Relaxed surfaces of ScHf3N2 (P-3m1)

Miller indices refer to the conventional cell with roughly a = 6.5 Å, c = 5.2 Å. A slab's termination, or an adsorbate's site, needn't be the most stable one. Unless it was free, the lattice is the bulk crystal's, which may come from another functional.

A (0001) slab (12 Hf, 8 N and 4 Sc atoms), relaxed in RPBE:
24
Lattice="6.526 0 0 -3.263 5.6517 0 0 0 22.8092" pbc="T T F"
Sc 3.263 1.884 7.468
Hf 0 1.899 7.57
Hf -1.619 4.702 7.57
Hf 1.619 4.702 7.57
N 0 0 8.821
N -1.627 2.828 8.784
N 1.627 2.828 8.784
N 0 5.647 8.784
Hf 1.64 0.947 10.028
Hf 4.886 0.947 10.028
Hf 3.263 3.758 10.028
Sc 0 3.768 10.081
Sc 3.263 1.884 12.728
Hf 0 1.893 12.781
Hf -1.623 4.705 12.781
Hf 1.623 4.705 12.781
N 0 0 13.988
N 3.263 0.005 14.025
N 1.636 2.823 14.025
N 4.89 2.823 14.025
Hf 1.644 0.949 15.239
Hf 4.882 0.949 15.239
Hf 3.263 3.753 15.239
Sc 0 3.768 15.342

A (0001) slab with H added as an adsorbate (1 H, 12 Hf, 8 N and 4 Sc atoms), relaxed in RPBE with the first 12 atoms held:
25
Lattice="6.526 0 0 -3.263 5.6517 0 0 0 22.8092" pbc="T T F"
Sc 3.263 1.884 6.218
Hf 0 1.899 6.32
Hf -1.619 4.702 6.32
Hf 1.619 4.702 6.32
N -1.627 2.828 7.534
N 1.627 2.828 7.534
N 0 5.647 7.534
N 0 0 7.571
Hf 1.64 0.947 8.778
Hf 4.886 0.947 8.778
Sc 0 3.768 8.831
Hf 3.263 3.758 8.778
Hf 0 1.891 11.513
Sc 3.263 1.874 11.479
Hf -1.621 4.704 11.525
Hf 1.621 4.704 11.525
N 0 0.005 12.744
N 1.625 2.813 12.781
N 4.901 2.813 12.781
N 0 5.646 12.763
Hf 1.644 0.935 13.98
Hf 4.882 0.935 13.98
Hf 3.263 3.741 13.969
Sc 0 3.763 14.076
H 0 1.81 14.971

A (0001) slab with H added as an adsorbate (1 H, 12 Hf, 8 N and 4 Sc atoms), relaxed in RPBE with the first 12 atoms held:
25
Lattice="6.526 0 0 -3.263 5.6517 0 0 0 22.8092" pbc="T T F"
Sc 3.263 1.884 6.218
Hf 0 1.899 6.32
Hf -1.619 4.702 6.32
Hf 1.619 4.702 6.32
N -1.627 2.828 7.534
N 1.627 2.828 7.534
N 0 5.647 7.534
N 0 0 7.571
Hf 1.64 0.947 8.778
Hf 4.886 0.947 8.778
Sc 0 3.768 8.831
Hf 3.263 3.758 8.778
Hf -0.001 1.894 11.517
Sc 3.261 1.885 11.469
Hf -1.624 4.706 11.517
Hf 1.622 4.705 11.517
N -0.001 0.001 12.718
N 3.262 0.014 12.775
N 1.641 2.82 12.774
N 4.882 2.82 12.775
Hf 1.622 0.938 13.965
Hf 4.902 0.938 13.965
Hf 3.261 3.778 13.965
Sc -0.002 3.769 14.068
H 3.264 1.883 14.936

A (0001) slab with OH added as an adsorbate (1 H, 12 Hf, 8 N, 1 O and 4 Sc atoms), relaxed in RPBE with the first 12 atoms held:
26
Lattice="6.526 0 0 -3.263 5.6517 0 0 0 22.8092" pbc="T T F"
Sc 3.263 1.884 6.218
Hf 0 1.899 6.32
Hf -1.619 4.702 6.32
Hf 1.619 4.702 6.32
N -1.627 2.828 7.534
N 1.627 2.828 7.534
N 0 5.647 7.534
N 0 0 7.571
Hf 1.64 0.947 8.778
Hf 4.886 0.947 8.778
Sc 0 3.768 8.831
Hf 3.263 3.758 8.778
Hf 0 1.895 11.513
Sc 3.273 1.889 11.463
Hf -1.621 4.703 11.513
Hf 1.633 4.71 11.513
N -1.625 2.829 12.763
N 1.636 2.855 12.792
N 0.028 5.641 12.792
N 3.253 5.646 12.762
Hf 1.663 0.96 13.93
Hf 4.891 0.974 13.992
Hf 3.289 3.748 13.992
Sc -0.007 3.764 14.084
O 1.649 4.719 15.268
H 1.697 4.748 16.237

A (0001) slab with OH added as an adsorbate (1 H, 12 Hf, 8 N, 1 O and 4 Sc atoms), relaxed in RPBE with the first 12 atoms held:
26
Lattice="6.526 0 0 -3.263 5.6517 0 0 0 22.8092" pbc="T T F"
Sc 3.263 1.884 6.218
Hf 0 1.899 6.32
Hf -1.619 4.702 6.32
Hf 1.619 4.702 6.32
N -1.627 2.828 7.534
N 1.627 2.828 7.534
N 0 5.647 7.534
N 0 0 7.571
Hf 1.64 0.947 8.778
Hf 4.886 0.947 8.778
Sc 0 3.768 8.831
Hf 3.263 3.758 8.778
Hf 0 1.891 11.505
Sc 3.263 1.884 11.473
Hf -1.626 4.706 11.505
Hf 1.625 4.706 11.505
N 0 0 12.71
N 3.263 0.026 12.793
N 1.654 2.812 12.793
N 4.872 2.813 12.793
Hf 1.599 0.923 13.974
Hf 4.926 0.923 13.974
Sc 0 3.767 14.027
Hf 3.263 3.805 13.974
O 3.263 1.883 15.253
H 3.264 1.884 16.223
